Relaxed surfaces of ZrFe5Si3 (P21/m)

Miller indices refer to the conventional cell with roughly a = 6.8 Å, b = 3.7 Å, c = 9.0 Å, beta = 100.9°. A slab's termination, or an adsorbate's site, needn't be the most stable one. Unless it was free, the lattice is the bulk crystal's, which may come from another functional.

A (10-1) slab (20 Fe, 12 Si and 4 Zr atoms, net moment 14.2 μB), relaxed in r2SCAN:
36
Lattice="3.7989 0 0 0 10.6659 0 0 0 25.0962" pbc="T T F"
Fe 2.849 7.382 7.554
Fe 2.849 1.179 7.85
Zr 2.849 4.323 7.848
Si 0.95 2.42 8.315
Si 0.95 6.269 8.289
Si 2.849 9.527 8.297
Fe 0.95 0.178 9.028
Fe 0.95 8.39 9.425
Fe 0.95 4.341 9.6
Fe 2.849 6.34 9.658
Fe 2.849 2.24 10.029
Fe 2.849 10.467 10.528
Si 2.849 4.458 10.918
Si 2.849 8.185 10.937
Si 0.95 1.164 11.156
Fe 0.95 9.495 11.825
Fe 0.95 3.358 11.861
Zr 0.95 6.346 11.88
Zr 2.849 1.178 13.216
Fe 2.849 4.166 13.235
Fe 2.849 8.696 13.271
Si 2.849 6.36 13.94
Si 0.95 3.067 14.179
Si 0.95 10.005 14.159
Fe 0.95 7.724 14.569
Fe 0.95 5.284 15.068
Fe 0.95 1.185 15.438
Fe 2.849 3.184 15.496
Fe 2.849 9.801 15.671
Fe 2.849 7.347 16.068
Si 2.849 1.255 16.807
Si 2.849 5.104 16.781
Si 0.95 8.663 16.8
Zr 0.95 3.202 17.248
Fe 0.95 6.345 17.246
Fe 0.95 0.143 17.542

A (100) slab (20 Fe, 12 Si and 4 Zr atoms, net moment 13.2 μB), relaxed in r2SCAN:
36
Lattice="3.7989 0 0 0 9.4353 0 0 0 26.6783" pbc="T T F"
Fe 0.95 3.381 7.451
Si 0.95 1.102 7.575
Fe 2.849 9.163 7.988
Si 2.849 4.471 8.211
Zr 0.95 6.435 8.428
Fe 2.849 2.008 8.93
Fe 0.95 9.144 9.46
Fe 0.95 3.978 9.737
Si 2.849 7.692 9.884
Fe 2.849 5.457 10.386
Si 0.95 1.798 10.507
Fe 2.849 0.357 10.93
Fe 0.95 7.445 11.333
Si 0.95 5.139 11.81
Zr 2.849 3.065 12.181
Fe 0.95 0.365 12.505
Si 2.849 8.207 12.637
Fe 2.849 5.982 12.757
Fe 0.95 4.383 13.921
Si 0.95 2.158 14.041
Fe 2.849 0.564 14.173
Zr 0.95 7.3 14.497
Si 2.849 5.226 14.869
Fe 2.849 2.919 15.345
Fe 0.95 0.573 15.749
Si 2.849 8.567 16.172
Fe 0.95 4.908 16.292
Si 0.95 2.672 16.794
Fe 2.849 6.387 16.941
Fe 2.849 1.22 17.218
Fe 0.95 8.357 17.748
Zr 2.849 3.93 18.25
Si 0.95 5.894 18.467
Fe 0.95 1.202 18.69
Si 2.849 9.263 19.104
Fe 2.849 6.984 19.227

A (101) slab (30 Fe, 18 Si and 6 Zr atoms, net moment 20.8 μB), relaxed in r2SCAN with the first 21 atoms held:
54
Lattice="3.7989 0 0 0 12.1999 0 0 0 29.6003" pbc="T T F"
Fe 2.849 6.472 12.147
Si 0.95 1.715 12.477
Fe 0.95 11.549 12.619
Zr 0.95 8.516 12.932
Zr 2.849 3.684 13.226
Fe 2.849 0.651 13.539
Si 2.849 10.485 13.681
Fe 0.95 5.728 14.012
Si 2.849 6.917 14.335
Fe 0.95 1.557 14.908
Fe 0.95 11.124 15.102
Si 0.95 3.907 15.293
Fe 2.849 8.974 15.418
Fe 0.95 7.41 15.717
Si 2.849 0.277 15.842
Fe 2.849 5.26 16.033
Fe 2.849 2.627 16.227
Si 0.95 9.466 16.8
Fe 2.849 10.656 17.123
Si 0.95 5.899 17.454
Fe 0.95 3.533 17.596
Si 0.95 9.953 7.571
Fe 0.95 7.621 7.791
Zr 0.95 4.526 8.405
Zr 2.849 11.693 8.43
Si 2.849 6.467 8.55
Fe 2.849 8.863 8.631
Fe 0.95 1.517 8.929
Si 2.849 2.705 9.178
Fe 0.95 9.634 10.026
Fe 0.95 6.998 10.121
Fe 2.849 4.846 10.327
Si 0.95 11.974 10.36
Fe 0.95 3.154 10.689
Si 2.849 8.315 10.898
Fe 2.849 1.121 11.07
Fe 2.849 10.67 11.266
Si 0.95 5.248 11.787
Zr 0.95 0.529 17.899
Zr 2.849 7.886 18.218
Fe 2.849 4.831 18.511
Si 2.849 2.472 18.733
Fe 0.95 9.947 18.978
Si 2.849 11.143 19.282
Fe 0.95 5.783 19.819
Fe 0.95 3.132 20.154
Si 0.95 8.17 20.399
Fe 2.849 0.933 20.478
Fe 0.95 11.439 20.831
Si 2.849 4.595 20.865
Fe 2.849 6.907 20.941
Fe 2.849 9.478 20.855
Si 0.95 1.383 21.842
Fe 2.849 2.686 22.09

A (10-2) slab (30 Fe, 18 Si and 6 Zr atoms, net moment 18.5 μB), relaxed in r2SCAN:
54
Lattice="3.7989 0 0 0 14.9347 0 0 0 26.589" pbc="T T F"
Fe 2.849 1.127 7.514
Si 2.849 3.839 7.643
Fe 2.849 6.319 7.928
Si 2.849 13.713 7.858
Fe 0.95 12.4 8.338
Fe 0.95 2.663 8.397
Fe 0.95 5.076 8.695
Si 0.95 7.479 8.759
Zr 2.849 9.492 9.023
Si 2.849 1.995 9.618
Zr 0.95 14.871 9.619
Fe 2.849 12.455 9.878
Fe 2.849 4.267 10.041
Fe 2.849 6.73 10.305
Si 0.95 11.033 10.317
Fe 0.95 8.768 10.721
Fe 0.95 2.895 10.887
Si 0.95 5.321 11.047
Fe 2.849 10.647 11.521
Si 2.849 14.09 11.538
Fe 2.849 1.571 11.91
Si 2.849 8.434 12.003
Fe 0.95 12.669 12.06
Fe 0.95 7.07 12.524
Fe 0.95 0.177 12.675
Zr 2.849 4.526 12.997
Si 0.95 2.459 13.212
Si 2.849 11.901 13.377
Zr 0.95 9.834 13.592
Fe 2.849 14.183 13.914
Fe 2.849 7.29 14.065
Fe 2.849 1.691 14.529
Si 0.95 5.926 14.586
Fe 0.95 12.789 14.679
Si 0.95 0.27 15.051
Fe 0.95 3.713 15.068
Si 2.849 9.039 15.542
Fe 2.849 11.465 15.702
Fe 2.849 5.592 15.868
Si 2.849 3.327 16.272
Fe 0.95 7.63 16.284
Fe 0.95 10.093 16.548
Fe 0.95 1.905 16.711
Si 0.95 12.365 16.971
Zr 2.849 14.424 16.97
Zr 0.95 4.868 17.566
Si 2.849 6.881 17.83
Fe 2.849 9.284 17.894
Fe 2.849 11.697 18.192
Fe 2.849 1.96 18.251
Si 0.95 0.647 18.732
Fe 0.95 8.041 18.661
Si 0.95 10.522 18.946
Fe 0.95 13.233 19.075
